Relaxed point defects in Zr4Mn3Fe3Ni2 (Amm2)

Each is one defect in a periodic cell, named by the atoms that it adds and removes. Nearby atoms may have rearranged, and its site needn't be the most stable one. Unless it was free, the lattice is the bulk crystal's, which may come from another functional.

One Zr vacancy (Fe12Mn12Ni8Zr15, net moment 53.9 μB), relaxed in r2SCAN:
47
Lattice="-8.3607 5.0497 0 8.3607 5.0497 0 0 -5.0497 -8.6935" pbc="T T T"
Zr -1.579 0 -8.682
Zr -6.726 0 -8.447
Ni -4.2 -1.28 -7.94
Ni 4.17 -1.245 -7.893
Ni 4.17 1.245 -7.893
Ni -4.2 1.28 -7.94
Mn -2.167 -2.511 -7.281
Mn 2.12 -2.481 -7.311
Mn -2.167 2.511 -7.281
Mn 2.12 2.481 -7.311
Fe -0.035 -1.255 -6.549
Fe -0.035 1.255 -6.549
Fe 8.282 1.272 -6.544
Fe -0.079 3.778 -6.544
Zr -2.957 0 -5.804
Zr 2.546 0 -5.796
Zr -2.657 5.05 -5.811
Mn 4.169 2.486 -5.648
Mn -4.192 2.563 -5.648
Zr -6.803 2.369 -4.457
Zr 1.558 2.681 -4.457
Fe -0.014 0 -4.389
Zr -1.558 2.492 -4.385
Zr 6.802 2.558 -4.385
Fe -0.078 5.05 -4.388
Ni -4.16 1.306 -3.496
Ni 4.16 1.264 -3.543
Ni 4.201 3.744 -3.496
Ni -4.201 3.786 -3.543
Mn 2.109 0 -2.952
Mn 2.149 5.05 -2.953
Mn -2.13 0 -2.939
Mn -2.159 5.05 -2.925
Fe 0.002 -1.262 -2.197
Fe 0.002 1.262 -2.197
Fe -0.019 3.794 -2.212
Fe -0.019 6.305 -2.212
Zr -2.629 2.522 -1.461
Zr 2.556 2.504 -1.487
Zr -2.629 7.578 -1.461
Zr 2.556 7.596 -1.487
Mn -4.206 5.05 -1.316
Mn 4.172 5.05 -1.296
Fe -0.022 2.528 -0.029
Zr 1.516 5.05 -0.042
Zr 6.847 5.05 -0.015
Fe -0.022 7.572 -0.029

One Mn vacancy (Fe12Mn11Ni8Zr16, net moment 47.8 μB), relaxed in r2SCAN:
47
Lattice="-8.3607 5.0497 0 8.3607 5.0497 0 0 -5.0497 -8.6935" pbc="T T T"
Ni -4.18 -1.257 -7.916
Ni 4.18 -1.221 -7.923
Ni 4.18 1.221 -7.923
Ni -4.18 1.257 -7.916
Mn -2.138 -2.532 -7.308
Mn 2.138 -2.518 -7.308
Mn -2.138 2.532 -7.308
Mn 2.138 2.518 -7.308
Fe 0.002 -3.786 -6.554
Fe -0.002 -1.264 -6.554
Fe -0.002 1.264 -6.554
Fe 0.002 3.786 -6.554
Zr -2.6 0 -5.837
Zr 2.591 0 -5.805
Zr -2.591 5.05 -5.805
Zr 2.6 5.05 -5.837
Mn -4.18 2.549 -5.688
Mn 4.18 2.501 -5.688
Fe -0.033 0 -4.368
Zr -6.825 2.525 -4.371
Zr -1.536 2.525 -4.371
Zr 1.536 2.524 -4.371
Zr 6.825 2.524 -4.371
Fe 0.033 5.05 -4.368
Ni -4.18 1.293 -3.639
Ni 4.18 1.268 -3.57
Ni -4.18 3.782 -3.57
Ni 4.18 3.757 -3.639
Mn -2.248 0 -2.903
Mn 2.122 0 -2.935
Mn -2.122 5.05 -2.935
Mn 2.248 5.05 -2.903
Fe -0.038 -1.253 -2.201
Fe -0.038 1.253 -2.201
Fe 0.038 3.796 -2.201
Fe 0.038 6.303 -2.201
Zr -2.606 2.54 -1.472
Zr 2.606 2.509 -1.472
Zr -2.606 7.559 -1.472
Zr 2.606 7.59 -1.472
Mn -4.18 5.05 -1.319
Fe 0 2.525 -0.034
Zr -6.846 5.05 -0.038
Zr -1.515 5.05 -0.038
Zr 1.573 5.05 -0.006
Zr 6.788 5.05 -0.006
Fe 0 7.575 -0.034

One Fe vacancy (Fe11Mn12Ni8Zr16, net moment 50.5 μB), relaxed in r2SCAN:
47
Lattice="-8.3607 5.0497 0 8.3607 5.0497 0 0 -5.0497 -8.6935" pbc="T T T"
Ni -4.151 -1.274 -7.896
Ni 4.151 -1.274 -7.896
Ni -4.186 1.242 -7.897
Ni 4.186 1.242 -7.897
Mn -2.1 -2.577 -7.276
Mn 2.1 -2.577 -7.276
Mn -2.145 2.54 -7.29
Mn 2.145 2.54 -7.29
Fe 0 -1.211 -6.55
Fe 0 1.285 -6.562
Fe 0 3.822 -6.584
Zr -2.563 0.002 -5.819
Zr 2.563 0.002 -5.819
Zr -2.712 5.031 -5.811
Zr 2.712 5.031 -5.811
Mn -4.199 2.513 -5.651
Mn 4.199 2.513 -5.651
Fe 0 0.02 -4.386
Zr -1.54 2.551 -4.386
Zr 1.54 2.551 -4.386
Fe 0 5.093 -4.412
Zr -6.811 2.539 -4.329
Zr 6.811 2.539 -4.329
Ni -4.18 3.779 -3.554
Ni 4.18 3.779 -3.554
Ni -4.171 1.274 -3.542
Ni 4.171 1.274 -3.542
Mn -2.137 5.059 -2.958
Mn 2.137 5.059 -2.958
Mn -2.141 0.004 -2.944
Mn 2.141 0.004 -2.944
Fe 0 -1.252 -2.207
Fe 0 1.272 -2.226
Fe 0 3.802 -2.223
Fe 0 6.313 -2.213
Zr -2.601 2.522 -1.476
Zr 2.601 2.522 -1.476
Zr -2.614 7.568 -1.469
Zr 2.614 7.568 -1.469
Mn -4.176 5.036 -1.301
Mn 4.176 5.036 -1.301
Fe 0 2.555 -0.091
Zr -6.81 5.025 -0.063
Zr 6.81 5.025 -0.063
Zr -1.539 5.049 -0.034
Zr 1.539 5.049 -0.034
Fe 0 7.581 -0.039

One Ni vacancy (Fe12Mn12Ni7Zr16, net moment 51.7 μB), relaxed in r2SCAN:
47
Lattice="-8.3607 5.0497 0 8.3607 5.0497 0 0 -5.0497 -8.6935" pbc="T T T"
Ni 4.18 -1.195 -7.86
Ni 4.18 1.283 -7.902
Ni -4.18 -1.246 -7.83
Mn 2.231 -2.569 -7.347
Mn -2.126 -2.524 -7.294
Mn -2.231 2.48 -7.347
Mn 2.126 2.526 -7.294
Fe 0.02 -3.792 -6.567
Fe 0.036 -1.283 -6.561
Fe -0.02 1.258 -6.567
Fe -0.036 3.767 -6.561
Zr -2.585 -0.032 -5.82
Zr 2.601 0.004 -5.819
Zr 2.585 5.017 -5.82
Zr -2.601 5.054 -5.819
Mn 4.18 2.515 -5.633
Mn -4.18 2.573 -5.578
Fe 0.008 -0.008 -4.392
Zr -6.813 2.515 -4.383
Zr -1.548 2.515 -4.383
Zr 1.513 2.518 -4.391
Zr 6.847 2.518 -4.391
Fe -0.008 5.042 -4.392
Ni 4.18 3.794 -3.557
Ni -4.18 1.279 -3.533
Ni 4.18 1.281 -3.529
Ni -4.18 3.802 -3.506
Mn -2.143 -0.003 -2.954
Mn 2.143 5.047 -2.954
Mn 2.159 0.009 -2.919
Mn -2.159 5.059 -2.919
Fe 0.004 -1.259 -2.22
Fe -0.011 1.259 -2.222
Fe -0.004 3.791 -2.22
Fe 0.011 6.309 -2.222
Zr -2.607 2.542 -1.474
Zr 2.566 2.552 -1.532
Zr -2.566 7.601 -1.532
Zr 2.607 7.591 -1.474
Mn 4.18 5.054 -1.29
Mn -4.18 5.132 -1.155
Fe 0.02 2.522 -0.042
Zr -6.883 5.033 -0.044
Zr -1.477 5.033 -0.044
Zr 1.556 5.056 -0.035
Zr 6.804 5.056 -0.035
Fe -0.02 7.572 -0.042
